Relaxed structures from a DFT study of these cases:
- bis(ethylcyclopentadienyl)ruthenium adsorbed on a full inhibitor layer of hexamethyldisilazane (bound by SiMe3(NHSiMe3) → Si2C6H18N* + ½ H2; 1.7 per nm²) on bare TiN(100)
- the reaction Ru(EtCp)2 → C14H17Ru* + H* (by C-H scission, on the surface's metal atoms; Ru(EtCp)2 = bis(ethylcyclopentadienyl)ruthenium) at a full inhibitor layer of hexamethyldisilazane (bound by SiMe3(NHSiMe3) → Si2C6H18N* + ½ H2; 1.7 per nm²) on bare TiN(100)
- the reaction [C6H18NSi2]* + Ru(EtCp)2 → EtCp* + [C6H18NSi2]Ru(EtCp) (Ru(EtCp)2 = bis(ethylcyclopentadienyl)ruthenium) at a full inhibitor layer of hexamethyldisilazane (bound by SiMe3(NHSiMe3) → Si2C6H18N* + ½ H2; 1.7 per nm²) on bare TiN(100)
- bis(ethylcyclopentadienyl)ruthenium adsorbed on a full inhibitor layer of hexamethyldisilazane (bound by SiMe3(NHSiMe3) → Si2C6H18N* + ½ H2; 1.7 per nm²), less one molecule per cell, on bare TiN(100)
- the reaction Ru(EtCp)2 → C14H17Ru* + H* (by C-H scission, on the surface's metal atoms; Ru(EtCp)2 = bis(ethylcyclopentadienyl)ruthenium) at a full inhibitor layer of hexamethyldisilazane (bound by SiMe3(NHSiMe3) → Si2C6H18N* + ½ H2; 1.7 per nm²), less one molecule per cell, on bare TiN(100)
- the reaction [C6H18NSi2]* + Ru(EtCp)2 → EtCp* + [C6H18NSi2]Ru(EtCp)* (Ru(EtCp)2 = bis(ethylcyclopentadienyl)ruthenium) at a full inhibitor layer of hexamethyldisilazane (bound by SiMe3(NHSiMe3) → Si2C6H18N* + ½ H2; 1.7 per nm²), less one molecule per cell, on bare TiN(100)

They can include metastable forms and reference structures, such as a clean host or a free molecule. Learned potentials proposed many of the starting structures, and made any amorphous part.

A slab (C32H72N83RuSi6Ti80), relaxed in r2SCAN+rVV10 with the first 80 atoms held:
274
Lattice="13.3585 0 0 0 13.3585 0 0 0 27.5" pbc="T T F"
N 0 0 6
N 6.679 0 6
Ti 4.676 0.668 6
Ti 11.355 0.668 6
N 2.672 1.336 6
N 9.351 1.336 6
Ti 0.668 2.004 6
Ti 7.347 2.004 6
N 5.343 2.672 6
N 12.023 2.672 6
Ti 3.34 3.34 6
Ti 10.019 3.34 6
N 1.336 4.008 6
N 8.015 4.008 6
Ti 6.011 4.676 6
Ti 12.691 4.676 6
N 4.008 5.343 6
N 10.687 5.343 6
Ti 2.004 6.011 6
Ti 8.683 6.011 6
N 0 6.679 6
N 6.679 6.679 6
Ti 4.676 7.347 6
Ti 11.355 7.347 6
N 2.672 8.015 6
N 9.351 8.015 6
Ti 0.668 8.683 6
Ti 7.347 8.683 6
N 5.343 9.351 6
N 12.023 9.351 6
Ti 3.34 10.019 6
Ti 10.019 10.019 6
N 1.336 10.687 6
N 8.015 10.687 6
Ti 6.011 11.355 6
Ti 12.691 11.355 6
N 4.008 12.023 6
N 10.687 12.023 6
Ti 2.004 12.691 6
Ti 8.683 12.691 6
Ti 0 0 8.112
Ti 6.679 0 8.112
N 4.676 0.668 8.112
N 11.355 0.668 8.112
Ti 2.672 1.336 8.112
Ti 9.351 1.336 8.112
N 0.668 2.004 8.112
N 7.347 2.004 8.112
Ti 5.343 2.672 8.112
Ti 12.023 2.672 8.112
N 3.34 3.34 8.112
N 10.019 3.34 8.112
Ti 1.336 4.008 8.112
Ti 8.015 4.008 8.112
N 6.011 4.676 8.112
N 12.691 4.676 8.112
Ti 4.008 5.343 8.112
Ti 10.687 5.343 8.112
N 2.004 6.011 8.112
N 8.683 6.011 8.112
Ti 0 6.679 8.112
Ti 6.679 6.679 8.112
N 4.676 7.347 8.112
N 11.355 7.347 8.112
Ti 2.672 8.015 8.112
Ti 9.351 8.015 8.112
N 0.668 8.683 8.112
N 7.347 8.683 8.112
Ti 5.343 9.351 8.112
Ti 12.023 9.351 8.112
N 3.34 10.019 8.112
N 10.019 10.019 8.112
Ti 1.336 10.687 8.112
Ti 8.015 10.687 8.112
N 6.011 11.355 8.112
N 12.691 11.355 8.112
Ti 4.008 12.023 8.112
Ti 10.687 12.023 8.112
N 2.004 12.691 8.112
N 8.683 12.691 8.112
N 6.674 0.003 10.239
N 13.357 0.003 10.241
Ti 4.639 0.684 10.243
Ti 11.323 0.669 10.231
Ti 0.704 1.988 10.242
Ti 7.377 2.002 10.23
N 5.344 2.669 10.24
N 12.028 2.668 10.239
Ti 3.319 3.321 10.246
Ti 9.995 3.304 10.232
N 1.337 4.011 10.243
N 8.012 4.006 10.227
Ti 6.01 4.663 10.227
Ti 12.705 4.678 10.229
N 4.004 5.338 10.245
N 10.69 5.332 10.231
Ti 2.006 6.029 10.245
Ti 8.685 5.998 10.211
N 0.003 6.679 10.233
N 6.668 6.676 10.226
Ti 4.636 7.367 10.237
Ti 11.365 7.35 10.212
N 9.351 8.015 10.228
Ti 0.708 8.664 10.238
Ti 7.337 8.68 10.214
N 5.341 9.352 10.23
N 12.034 9.354 10.228
Ti 3.338 10.001 10.246
Ti 10.018 10.032 10.214
N 1.339 10.692 10.247
N 8.012 10.697 10.233
Ti 5.997 11.352 10.229
Ti 12.69 11.367 10.229
N 4.007 12.019 10.243
N 10.69 12.024 10.228
Ti 2.024 12.709 10.246
Ti 8.707 12.725 10.233
N 2.671 1.336 10.277
N 9.351 1.336 10.27
N 2.672 8.015 10.276
Ti 0.017 0.003 12.246
Ti 6.704 0.001 12.22
Ti 5.325 2.667 12.246
Ti 11.999 2.668 12.219
Ti 4.017 5.359 12.245
Ti 10.695 5.355 12.207
Ti 6.689 6.674 12.201
Ti 9.353 8.012 12.22
Ti 12.012 9.359 12.203
Ti 1.328 10.669 12.249
Ti 8.01 10.673 12.21
N 11.35 0.677 12.339
N 7.35 1.997 12.339
Ti 1.33 3.997 12.267
Ti 8.014 4.005 12.253
N 6.011 4.678 12.346
N 8.687 6.023 12.335
Ti 13.357 6.686 12.257
N 11.343 7.35 12.34
N 7.362 8.677 12.346
Ti 5.347 9.345 12.257
N 10.015 10.004 12.345
Ti 4.013 12.036 12.266
Ti 10.685 12.028 12.259
N 4.678 0.667 12.373
N 0.664 2.005 12.373
N 3.347 3.347 12.368
N 10.023 3.34 12.374
N 12.671 4.676 12.355
N 2.004 6.006 12.359
N 4.679 7.343 12.373
N 0.666 8.687 12.376
N 3.339 10.023 12.36
N 6.031 11.354 12.354
N 12.692 11.352 12.35
N 1.995 12.684 12.367
N 8.677 12.692 12.373
Ti 2.667 1.337 12.596
Ti 9.348 1.34 12.642
Ti 2.673 8.011 12.594
H 8.674 4.804 14.264
H 10.032 11.227 14.288
H 7.207 3.75 14.434
H 0.139 3.963 14.428
H 12.41 7.533 14.429
H 6.332 8.569 14.448
H 4.954 9.741 14.403
H 5.206 12.081 14.438
H 11.433 12.387 14.368
H 1.931 4.112 14.543
H 0.348 6.283 14.478
H 3.408 11.948 14.513
H 5.108 2.773 14.56
H 0.179 13.284 14.583
H 12.291 1.212 14.702
N 2.66 1.339 14.679
N 9.333 1.346 14.701
H 6.383 1.51 14.679
H 3.937 5.333 14.669
H 5.665 5.744 14.728
N 2.685 7.998 14.689
H 13.135 10.313 14.748
H 1.519 10.667 14.708
H 8.709 7.271 14.762
H 10.174 8.283 14.783
C 8.11 4.132 14.921
C 10.582 11.949 14.903
C 1.018 3.749 15.041
H 11.263 3.946 14.999
C 13.23 7.117 15.018
C 5.463 8.955 14.985
H 7.439 11.982 14.998
C 4.315 12.3 15.031
C 13.176 0.782 15.176
C 5.493 1.926 15.155
C 4.707 5.882 15.233
C 0.724 10.15 15.267
C 9.45 7.749 15.411
Si 4.049 0.752 15.496
Si 1.28 1.936 15.503
Si 4.165 7.68 15.501
Si 1.225 8.337 15.529
Si 9.177 2.779 15.665
H 7.739 4.784 15.718
H 11.036 11.348 15.693
Si 9.476 13.261 15.66
H 8.308 9.513 15.809
H 0.915 4.377 15.93
H 12.765 6.642 15.889
H 9.999 6.956 15.927
H 5.855 9.495 15.851
H 4.391 11.667 15.92
C 7.817 12.417 15.932
C 10.83 3.629 15.956
H 12.835 0.331 16.114
H 5.828 2.388 16.088
H 4.779 5.355 16.191
H 0.652 10.686 16.22
H 7.05 13.098 16.306
C 8.777 8.703 16.385
H 11.568 2.997 16.456
H 11.726 9.02 16.469
H 10.693 4.529 16.563
H 7.924 11.604 16.657
H 7.956 8.196 16.902
C 8.333 2.491 17.341
C 11.129 9.428 17.27
C 10.27 0.172 17.36
C 4.048 0.649 17.376
H 10.875 1.077 17.43
H 7.74 1.577 17.378
C 1.297 2.04 17.384
C 4.265 7.862 17.374
C 1.213 8.104 17.396
C 9.706 9.309 17.388
H 7.652 3.322 17.538
H 5.031 0.235 17.635
H 5.321 7.681 17.606
H 10.927 12.683 17.564
H 0.318 2.455 17.651
H 1.489 7.087 17.683
H 0.177 8.25 17.717
H 4.031 8.869 17.724
H 2.05 2.723 17.78
H 8.985 5.647 17.772
H 3.3 13.323 17.779
H 1.392 1.083 17.897
H 3.956 1.605 17.89
H 3.68 7.148 17.952
H 1.835 8.8 17.959
H 9.534 0.204 18.164
H 9.045 2.449 18.166
H 11.714 5.774 18.243
C 11.618 10.187 18.379
H 6.671 5.762 18.58
C 9.326 9.994 18.589
H 12.65 10.446 18.567
C 8.818 5.649 18.854
H 7.439 7.316 18.947
H 8.317 10.087 18.965
C 11.335 6.293 19.112
Ru 10.683 8.371 19.117
H 8.828 4.597 19.159
C 7.453 6.247 19.168
C 10.5 10.536 19.197
C 9.961 6.347 19.518
H 13.187 7.169 20.016
C 12.118 7.023 20.057
H 10.536 11.113 20.108
H 7.196 6.122 20.221
C 9.909 7.12 20.723
C 11.235 7.536 21.053
H 9.018 7.357 21.283
H 11.518 8.139 21.902

A slab (C32H72N83RuSi6Ti80), relaxed in r2SCAN+rVV10 with the first 80 atoms held:
274
Lattice="13.3585 0 0 0 13.3585 0 0 0 27.5" pbc="T T F"
N 0 0 6
N 6.679 0 6
Ti 4.676 0.668 6
Ti 11.355 0.668 6
N 2.672 1.336 6
N 9.351 1.336 6
Ti 0.668 2.004 6
Ti 7.347 2.004 6
N 5.343 2.672 6
N 12.023 2.672 6
Ti 3.34 3.34 6
Ti 10.019 3.34 6
N 1.336 4.008 6
N 8.015 4.008 6
Ti 6.011 4.676 6
Ti 12.691 4.676 6
N 4.008 5.343 6
N 10.687 5.343 6
Ti 2.004 6.011 6
Ti 8.683 6.011 6
N 0 6.679 6
N 6.679 6.679 6
Ti 4.676 7.347 6
Ti 11.355 7.347 6
N 2.672 8.015 6
N 9.351 8.015 6
Ti 0.668 8.683 6
Ti 7.347 8.683 6
N 5.343 9.351 6
N 12.023 9.351 6
Ti 3.34 10.019 6
Ti 10.019 10.019 6
N 1.336 10.687 6
N 8.015 10.687 6
Ti 6.011 11.355 6
Ti 12.691 11.355 6
N 4.008 12.023 6
N 10.687 12.023 6
Ti 2.004 12.691 6
Ti 8.683 12.691 6
Ti 0 0 8.112
Ti 6.679 0 8.112
N 4.676 0.668 8.112
N 11.355 0.668 8.112
Ti 2.672 1.336 8.112
Ti 9.351 1.336 8.112
N 0.668 2.004 8.112
N 7.347 2.004 8.112
Ti 5.343 2.672 8.112
Ti 12.023 2.672 8.112
N 3.34 3.34 8.112
N 10.019 3.34 8.112
Ti 1.336 4.008 8.112
Ti 8.015 4.008 8.112
N 6.011 4.676 8.112
N 12.691 4.676 8.112
Ti 4.008 5.343 8.112
Ti 10.687 5.343 8.112
N 2.004 6.011 8.112
N 8.683 6.011 8.112
Ti 0 6.679 8.112
Ti 6.679 6.679 8.112
N 4.676 7.347 8.112
N 11.355 7.347 8.112
Ti 2.672 8.015 8.112
Ti 9.351 8.015 8.112
N 0.668 8.683 8.112
N 7.347 8.683 8.112
Ti 5.343 9.351 8.112
Ti 12.023 9.351 8.112
N 3.34 10.019 8.112
N 10.019 10.019 8.112
Ti 1.336 10.687 8.112
Ti 8.015 10.687 8.112
N 6.011 11.355 8.112
N 12.691 11.355 8.112
Ti 4.008 12.023 8.112
Ti 10.687 12.023 8.112
N 2.004 12.691 8.112
N 8.683 12.691 8.112
N 6.674 0.003 10.24
N 13.357 0.003 10.242
Ti 4.639 0.683 10.243
Ti 11.323 0.67 10.232
Ti 0.704 1.988 10.243
Ti 7.378 2.001 10.231
N 5.345 2.668 10.241
N 12.029 2.668 10.239
Ti 3.319 3.322 10.246
Ti 9.996 3.303 10.233
N 1.337 4.011 10.243
N 8.012 4.006 10.227
Ti 6.01 4.663 10.227
Ti 12.705 4.677 10.228
N 4.004 5.338 10.243
N 10.69 5.332 10.23
Ti 2.007 6.028 10.245
Ti 8.685 5.999 10.211
N 0.003 6.679 10.233
N 6.668 6.677 10.225
Ti 4.635 7.366 10.237
Ti 11.363 7.351 10.212
N 9.351 8.016 10.227
Ti 0.707 8.665 10.237
Ti 7.339 8.681 10.214
N 5.341 9.352 10.231
N 12.034 9.354 10.227
Ti 3.338 10.002 10.246
Ti 10.017 10.032 10.216
N 1.339 10.692 10.247
N 8.012 10.698 10.234
Ti 5.998 11.353 10.229
Ti 12.69 11.368 10.23
N 4.007 12.019 10.243
N 10.69 12.024 10.229
Ti 2.024 12.709 10.246
Ti 8.707 12.726 10.235
N 2.672 1.336 10.277
N 9.351 1.336 10.269
N 2.671 8.015 10.275
Ti 0.019 0.004 12.247
Ti 6.705 0.003 12.221
Ti 5.326 2.667 12.246
Ti 11.999 2.668 12.219
Ti 4.019 5.361 12.246
Ti 10.695 5.355 12.206
Ti 6.689 6.674 12.199
Ti 9.352 8.013 12.222
Ti 12.012 9.36 12.202
Ti 1.327 10.67 12.248
Ti 8.009 10.673 12.211
N 11.35 0.678 12.342
N 7.351 1.997 12.343
Ti 1.331 3.997 12.267
Ti 8.013 4.003 12.253
N 6.012 4.678 12.344
N 8.687 6.022 12.33
Ti 13.356 6.686 12.256
N 11.343 7.35 12.337
N 7.36 8.678 12.346
Ti 5.345 9.343 12.255
N 10.015 10.006 12.347
Ti 4.014 12.035 12.267
Ti 10.685 12.029 12.261
N 4.679 0.667 12.374
N 0.665 2.005 12.374
N 3.348 3.346 12.366
N 10.022 3.339 12.374
N 12.671 4.677 12.354
N 2.003 6.007 12.357
N 4.678 7.344 12.372
N 0.665 8.687 12.375
N 3.339 10.023 12.36
N 6.031 11.354 12.355
N 12.692 11.352 12.351
N 1.996 12.684 12.368
N 8.678 12.695 12.379
Ti 2.672 1.337 12.599
Ti 2.669 8.012 12.592
Ti 9.35 1.342 12.655
H 8.65 4.828 14.258
H 10.015 11.248 14.297
H 7.239 3.699 14.426
H 0.167 3.978 14.422
H 12.406 7.549 14.408
H 4.945 9.704 14.408
H 5.202 12.064 14.441
H 11.416 12.408 14.371
H 1.964 4.1 14.518
H 0.325 6.284 14.489
H 6.328 8.541 14.471
H 3.404 11.944 14.508
H 5.142 2.761 14.591
H 3.879 5.323 14.61
H 8.671 7.328 14.617
H 0.198 13.293 14.578
H 12.303 1.214 14.71
N 2.674 1.339 14.68
N 9.35 1.363 14.726
H 6.397 1.481 14.69
H 5.621 5.686 14.706
N 2.671 7.994 14.686
H 10.184 8.27 14.723
H 1.513 10.671 14.71
H 11.34 3.894 14.84
H 13.129 10.323 14.757
C 8.117 4.132 14.916
C 10.573 11.963 14.912
C 1.049 3.757 15.027
C 13.212 7.129 15.014
C 5.45 8.921 14.997
H 7.392 12.058 15.037
C 4.311 12.288 15.031
C 13.193 0.787 15.178
C 5.514 1.902 15.175
C 4.657 5.841 15.194
C 9.408 7.759 15.304
C 0.719 10.154 15.272
Si 4.056 0.741 15.501
Si 1.295 1.945 15.502
Si 4.147 7.644 15.493
Si 1.215 8.339 15.528
Si 9.249 2.826 15.654
H 7.706 4.769 15.706
H 8.34 9.573 15.702
H 11.037 11.357 15.693
Si 9.476 13.276 15.684
C 10.917 3.673 15.827
H 9.892 6.931 15.829
H 0.963 4.394 15.911
H 12.725 6.674 15.881
H 5.825 9.463 15.869
H 4.378 11.652 15.918
C 7.808 12.459 15.969
H 12.86 0.33 16.115
H 5.861 2.346 16.114
H 4.694 5.293 16.142
H 0.655 10.687 16.227
C 8.737 8.721 16.271
H 11.646 3.068 16.372
H 10.819 4.627 16.354
H 11.684 9.095 16.428
H 7.074 13.154 16.383
H 7.869 8.242 16.735
H 7.912 11.627 16.673
C 9.644 9.229 17.343
C 11.066 9.38 17.266
C 10.264 0.141 17.391
C 4.037 0.63 17.381
H 10.99 0.955 17.444
C 1.308 2.066 17.381
C 8.529 2.637 17.399
C 4.253 7.774 17.369
C 1.206 8.104 17.395
H 7.829 1.805 17.497
H 5.01 0.202 17.648
H 0.332 2.493 17.643
H 7.971 3.547 17.635
H 5.304 7.554 17.591
H 10.792 12.573 17.633
H 1.473 7.084 17.683
H 0.171 8.256 17.718
H 2.067 2.747 17.771
H 4.05 8.776 17.752
H 3.274 13.312 17.772
H 1.394 1.115 17.905
H 3.95 1.585 17.898
H 3.65 7.059 17.926
H 12.211 5.808 17.966
H 1.836 8.794 17.955
H 9.535 5.467 18.063
H 9.528 0.302 18.179
H 9.294 2.518 18.165
C 11.526 9.984 18.477
C 9.234 9.744 18.615
H 12.548 10.235 18.716
H 7.265 5.697 18.782
C 10.143 5.931 18.824
C 11.559 6.111 18.771
Ru 10.598 8.066 18.935
H 7.321 7.451 18.965
H 8.216 9.788 18.974
C 10.39 10.205 19.313
C 7.198 6.512 19.507
H 6.196 6.489 19.936
C 11.969 6.734 19.988
C 9.666 6.443 20.073
H 12.981 6.997 20.253
H 10.403 10.659 20.292
C 8.263 6.386 20.589
C 10.804 6.937 20.787
H 8.127 5.438 21.123
H 8.131 7.177 21.332
H 10.779 7.377 21.773

A slab (C32H72N83RuSi6Ti80), relaxed in r2SCAN+rVV10 with the first 80 atoms held:
274
Lattice="13.3585 0 0 0 13.3585 0 0 0 27.5" pbc="T T F"
N 0 0 6
N 6.679 0 6
Ti 4.676 0.668 6
Ti 11.355 0.668 6
N 2.672 1.336 6
N 9.351 1.336 6
Ti 0.668 2.004 6
Ti 7.347 2.004 6
N 5.343 2.672 6
N 12.023 2.672 6
Ti 3.34 3.34 6
Ti 10.019 3.34 6
N 1.336 4.008 6
N 8.015 4.008 6
Ti 6.011 4.676 6
Ti 12.691 4.676 6
N 4.008 5.343 6
N 10.687 5.343 6
Ti 2.004 6.011 6
Ti 8.683 6.011 6
N 0 6.679 6
N 6.679 6.679 6
Ti 4.676 7.347 6
Ti 11.355 7.347 6
N 2.672 8.015 6
N 9.351 8.015 6
Ti 0.668 8.683 6
Ti 7.347 8.683 6
N 5.343 9.351 6
N 12.023 9.351 6
Ti 3.34 10.019 6
Ti 10.019 10.019 6
N 1.336 10.687 6
N 8.015 10.687 6
Ti 6.011 11.355 6
Ti 12.691 11.355 6
N 4.008 12.023 6
N 10.687 12.023 6
Ti 2.004 12.691 6
Ti 8.683 12.691 6
Ti 0 0 8.112
Ti 6.679 0 8.112
N 4.676 0.668 8.112
N 11.355 0.668 8.112
Ti 2.672 1.336 8.112
Ti 9.351 1.336 8.112
N 0.668 2.004 8.112
N 7.347 2.004 8.112
Ti 5.343 2.672 8.112
Ti 12.023 2.672 8.112
N 3.34 3.34 8.112
N 10.019 3.34 8.112
Ti 1.336 4.008 8.112
Ti 8.015 4.008 8.112
N 6.011 4.676 8.112
N 12.691 4.676 8.112
Ti 4.008 5.343 8.112
Ti 10.687 5.343 8.112
N 2.004 6.011 8.112
N 8.683 6.011 8.112
Ti 0 6.679 8.112
Ti 6.679 6.679 8.112
N 4.676 7.347 8.112
N 11.355 7.347 8.112
Ti 2.672 8.015 8.112
Ti 9.351 8.015 8.112
N 0.668 8.683 8.112
N 7.347 8.683 8.112
Ti 5.343 9.351 8.112
Ti 12.023 9.351 8.112
N 3.34 10.019 8.112
N 10.019 10.019 8.112
Ti 1.336 10.687 8.112
Ti 8.015 10.687 8.112
N 6.011 11.355 8.112
N 12.691 11.355 8.112
Ti 4.008 12.023 8.112
Ti 10.687 12.023 8.112
N 2.004 12.691 8.112
N 8.683 12.691 8.112
N 13.357 0.001 10.236
Ti 4.641 0.677 10.238
Ti 11.326 0.673 10.219
Ti 0.704 1.988 10.237
Ti 7.372 1.999 10.228
N 5.347 2.676 10.242
N 12.028 2.674 10.233
Ti 3.322 3.314 10.24
Ti 9.989 3.311 10.233
N 1.34 4.013 10.239
N 8.015 4.017 10.23
Ti 6.032 4.694 10.234
Ti 12.709 4.685 10.226
N 10.683 5.337 10.241
Ti 2.007 6.039 10.238
Ti 8.675 6.042 10.227
N 6.668 6.678 10.23
N 13.349 6.681 10.222
Ti 4.664 7.369 10.246
Ti 11.326 7.361 10.231
N 9.35 8.015 10.248
Ti 7.363 8.641 10.236
Ti 0.7 8.654 10.231
N 5.354 9.348 10.245
N 12.03 9.352 10.236
Ti 3.338 9.993 10.239
Ti 10.002 9.995 10.219
N 1.336 10.69 10.241
N 8.011 10.688 10.241
Ti 6.001 11.341 10.238
Ti 12.681 11.366 10.229
N 4.009 12.013 10.243
N 10.687 12.015 10.225
Ti 2.029 12.713 10.238
Ti 8.714 12.726 10.233
N 6.676 13.356 10.236
N 2.673 1.335 10.272
N 9.351 1.339 10.262
N 4.01 5.341 10.252
N 2.676 8.016 10.262
Ti 0.021 0.003 12.239
Ti 6.71 -0.001 12.216
Ti 5.315 2.67 12.245
Ti 12.002 2.675 12.21
Ti 4.006 5.37 12.238
Ti 10.686 5.359 12.218
Ti 0.017 6.667 12.247
Ti 12.004 9.362 12.217
Ti 1.325 10.673 12.229
Ti 8.017 10.667 12.223
N 11.357 0.68 12.317
N 7.353 1.991 12.325
Ti 1.338 3.981 12.259
Ti 8.015 3.989 12.262
N 6 4.661 12.335
N 12.675 4.671 12.341
N 8.703 6.026 12.348
N 11.336 7.354 12.342
Ti 5.335 9.339 12.282
N 3.338 10.023 12.349
N 10.02 10.017 12.305
N 12.695 11.351 12.347
Ti 4.012 12.036 12.265
Ti 10.693 12.04 12.253
N 4.676 0.666 12.364
N 0.666 2.002 12.365
N 3.345 3.346 12.365
N 10.026 3.34 12.365
N 2.012 6.011 12.351
Ti 6.71 6.654 12.393
N 4.65 7.346 12.356
N 0.665 8.687 12.351
N 7.369 8.685 12.351
N 6.033 11.353 12.354
N 1.996 12.679 12.361
N 8.682 12.695 12.363
Ti 2.668 1.327 12.603
Ti 9.365 1.343 12.637
Ti 9.36 8.025 12.61
Ti 2.658 8.042 12.66
H 6.649 6.578 14.131
H 7.363 3.474 14.2
H 12.486 7.137 14.173
H 10.117 11.242 14.241
H 11.354 12.605 14.247
H 0.653 6.13 14.282
H 5.964 8.341 14.348
H 0.194 3.944 14.401
H 8.514 4.893 14.357
H 4.95 9.892 14.431
H 5.168 12.116 14.365
H 6.285 1.633 14.521
H 4.991 2.876 14.614
H 1.987 4.068 14.578
H 3.391 11.935 14.615
H 0.168 13.263 14.567
H 12.292 1.205 14.693
N 2.652 1.313 14.663
N 9.402 1.361 14.663
N 2.546 8.154 14.654
H 0.976 10.543 14.692
H 11.379 3.727 14.764
C 8.065 4.02 14.842
C 13.32 6.805 14.799
C 9.518 8.499 14.796
C 10.613 12.031 14.814
H 7.336 12.292 14.777
H 7.771 9.899 14.936
C 1.05 3.718 15.041
C 5.352 9.014 14.957
H 12.666 10.006 14.981
C 4.333 12.322 15.037
C 5.447 2.003 15.114
C 13.173 0.763 15.163
C 0.334 9.938 15.346
H 4.769 5.869 15.353
C 8.693 9.536 15.372
Si 4.058 0.775 15.488
Si 1.278 1.906 15.501
Si 1.028 8.188 15.485
Si 9.258 2.808 15.611
H 7.397 4.444 15.587
H 12.861 6.186 15.571
H 11.196 11.489 15.556
Si 9.449 13.263 15.61
H 11.378 7.639 15.722
Si 3.899 8.144 15.737
H 6.022 9.408 15.72
C 7.664 12.681 15.747
C 10.934 3.644 15.762
C 10.588 8.367 15.767
H 0.918 4.34 15.93
H 4.526 11.713 15.923
H 7.042 0.189 15.97
H 5.878 2.406 16.035
H 12.827 0.31 16.098
H 10.869 4.658 16.164
H 3.196 5.836 16.161
H 6.749 6.115 16.186
C 4.172 6.329 16.15
H 0.36 10.439 16.318
H 11.634 3.079 16.385
H 7.442 11.916 16.488
C 9.259 10.036 16.593
C 10.46 9.311 16.849
Ru 8.776 7.986 16.901
H 9.08 5.115 17.142
H 4.669 6.126 17.099
C 7.272 6.433 17.071
H 2.865 9.96 17.15
H 8.866 10.809 17.231
C 10.23 0.087 17.329
C 8.514 2.535 17.338
C 1.038 7.72 17.318
C 3.646 9.209 17.294
C 4.08 0.692 17.367
H 10.865 0.972 17.413
H 7.93 1.617 17.416
C 1.295 1.998 17.38
H 0.046 7.321 17.537
H 4.569 9.759 17.494
H 10.871 12.579 17.501
H 5.075 0.3 17.611
H 0.31 2.404 17.646
H 7.835 3.359 17.563
C 8.519 5.932 17.555
H 1.751 6.928 17.556
H 12.212 10.185 17.686
H 2.04 2.686 17.782
H 5.997 8.121 17.815
H 3.353 13.355 17.788
H 1.395 1.04 17.888
H 3.979 1.652 17.872
H 11.496 6.148 17.926
C 6.894 7.53 17.901
H 1.213 8.548 18.002
C 11.391 9.529 18.002
H 9.505 0.131 18.143
H 9.262 2.507 18.131
H 3.4 8.642 18.191
H 11.859 8.578 18.266
H 10.9 4.657 18.652
C 8.921 6.709 18.684
C 11.221 5.677 18.873
C 7.914 7.707 18.883
H 10.359 11.139 19.047
C 10.741 10.137 19.241
H 12.112 5.618 19.5
C 10.115 6.47 19.555
H 9.903 9.527 19.577
H 7.914 8.455 19.663
H 10.504 7.429 19.906
H 11.464 10.213 20.055
H 9.789 5.933 20.455
